Relaxed crystal structures

Ge4Se3S (Pmn21), relaxed in r2SCAN:
{"group": "Pmn2_1", "cell": {"a": 11.241, "b": 5.733, "c": 5.728}, "sites": [["Ge", "2a", 0, 0.2075, 0], ["Ge", "2a", 0, 0.7789, 0.5245], ["Ge", "4b", 0.2488, 0.7232, 0.0049], ["Se", "2a", 0, 0.2253, 0.4562], ["Se", "4b", 0.2499, 0.2704, 0.9542], ["S", "2a", 0, 0.7882, 0.9498]]}

Be4Se3S (Pmn21), relaxed in r2SCAN:
{"group": "Pmn2_1", "cell": {"a": 7.175, "b": 6.214, "c": 5.918}, "sites": [["Be", "2a", 0, 0.1525, 0.996], ["Be", "2a", 0, 0.8303, 0.515], ["Be", "4b", 0.2587, 0.3279, 0.4965], ["Se", "2a", 0, 0.1626, 0.3746], ["Se", "4b", 0.2494, 0.332, 0.8747], ["S", "2a", 0, 0.8318, 0.8749]]}

ZnBe3Se4 (Pmn21), relaxed in r2SCAN:
{"group": "Pmn2_1", "cell": {"a": 7.461, "b": 6.45, "c": 6.144}, "sites": [["Be", "2a", 0, 0.1748, 0], ["Zn", "2a", 0, 0.8356, 0.5026], ["Be", "4b", 0.2506, 0.3359, 0.4996], ["Se", "2a", 0, 0.1901, 0.3659], ["Se", "4b", 0.236, 0.3423, 0.8656], ["Se", "2a", 0, 0.8395, 0.8988]]}

Be4TeSe3 (Pmn21), relaxed in r2SCAN:
{"group": "Pmn2_1", "cell": {"a": 7.458, "b": 6.454, "c": 6.152}, "sites": [["Be", "2a", 0, 0.1884, 0.006], ["Be", "2a", 0, 0.8385, 0.4778], ["Be", "4b", 0.2373, 0.3421, 0.5055], ["Se", "2a", 0, 0.174, 0.3724], ["Se", "4b", 0.2511, 0.3353, 0.8723], ["Te", "2a", 0, 0.8358, 0.872]]}

Be4TeS3 (Pmn21), relaxed in r2SCAN:
{"group": "Pmn2_1", "cell": {"a": 7.147, "b": 6.189, "c": 5.891}, "sites": [["Be", "2a", 0, 0.2026, 0.01], ["Be", "2a", 0, 0.8418, 0.4628], ["Be", "4b", 0.2294, 0.3482, 0.509], ["S", "2a", 0, 0.1795, 0.3717], ["S", "4b", 0.2516, 0.3369, 0.8715], ["Te", "2a", 0, 0.8378, 0.8709]]}

MgBe3TeSe3 (Pmn21), relaxed in r2SCAN:
{"group": "Pmn2_1", "cell": {"a": 7.777, "b": 6.783, "c": 6.263}, "sites": [["Be", "2a", 0, 0.2038, 0.006], ["Mg", "2a", 0, 0.8446, 0.4612], ["Be", "4b", 0.2389, 0.347, 0.5057], ["Se", "2a", 0, 0.2133, 0.3662], ["Se", "4b", 0.2293, 0.352, 0.866], ["Te", "2a", 0, 0.8486, 0.9045]]}

MgBe3TeSe3 (Pmn21), relaxed in r2SCAN:
{"group": "Pmn2_1", "cell": {"a": 7.808, "b": 6.629, "c": 6.374}, "sites": [["Mg", "2a", 0, 0.1931, 0.01], ["Be", "2a", 0, 0.8266, 0.4794], ["Be", "4b", 0.2369, 0.3443, 0.5063], ["Se", "2a", 0, 0.1655, 0.4106], ["Se", "4b", 0.2731, 0.347, 0.8604], ["Te", "2a", 0, 0.8047, 0.8629]]}

ZnBe3Se3S (Pmn21), relaxed in r2SCAN:
{"group": "Pmn2_1", "cell": {"a": 7.347, "b": 6.382, "c": 6.052}, "sites": [["Be", "2a", 0, 0.179, 0.015], ["Zn", "2a", 0, 0.849, 0.4987], ["Be", "4b", 0.2416, 0.3312, 0.4954], ["S", "2a", 0, 0.1927, 0.3667], ["Se", "4b", 0.2367, 0.3419, 0.8666], ["Se", "2a", 0, 0.8442, 0.8999]]}

MgBe3Te2Se2 (Pmn21), relaxed in r2SCAN:
{"group": "Pmn2_1", "cell": {"a": 8.002, "b": 6.857, "c": 6.449}, "sites": [["Be", "2a", 0, 0.1968, 0.006], ["Mg", "2a", 0, 0.8156, 0.4981], ["Be", "4b", 0.2512, 0.3529, 0.5335], ["Te", "2a", 0, 0.205, 0.3867], ["Se", "4b", 0.2269, 0.3518, 0.8849], ["Te", "2a", 0, 0.84, 0.9271]]}

Zn2Be2SeS3 (Pmn21), relaxed in r2SCAN:
{"group": "Pmn2_1", "cell": {"a": 7.281, "b": 6.383, "c": 6.054}, "sites": [["Be", "2a", 0, 0.1722, 0.002], ["Be", "2a", 0, 0.8416, 0.4822], ["Zn", "4b", 0.2423, 0.3338, 0.5048], ["S", "2a", 0, 0.1489, 0.3518], ["S", "4b", 0.2504, 0.3181, 0.8889], ["Se", "2a", 0, 0.8538, 0.8529]]}

MgZnBe2Se4 (Pmn21), relaxed in r2SCAN:
{"group": "Pmn2_1", "cell": {"a": 7.677, "b": 6.773, "c": 6.358}, "sites": [["Zn", "2a", 0, 0.1761, 0.003], ["Mg", "2a", 0, 0.8311, 0.5016], ["Be", "4b", 0.2503, 0.3411, 0.5001], ["Se", "2a", 0, 0.1931, 0.3884], ["Se", "4b", 0.2437, 0.359, 0.8539], ["Se", "2a", 0, 0.8234, 0.9042]]}

Zn2Be2Se3S (Pmn21), relaxed in r2SCAN:
{"group": "Pmn2_1", "cell": {"a": 7.521, "b": 6.553, "c": 6.191}, "sites": [["Be", "2a", 0, 0.1617, 0.002], ["Be", "2a", 0, 0.8523, 0.4819], ["Zn", "4b", 0.2423, 0.3246, 0.486], ["S", "2a", 0, 0.1473, 0.3452], ["Se", "4b", 0.2504, 0.3161, 0.88], ["Se", "2a", 0, 0.8553, 0.8461]]}

Zn2Be2Se3S (C2), relaxed in r2SCAN:
{"group": "C2", "cell": {"a": 11.877, "b": 5.367, "c": 5.361, "beta": 117.25}, "sites": [["Zn", "4c", 0.8778, 0.008, 0.1203], ["Be", "4c", 0.1211, 0.4903, 0.3612], ["S", "2a", 0, 0.281, 0], ["Se", "2b", 0, 0.7164, 0.5], ["Se", "4c", 0.75, 0.2475, 0.2818]]}
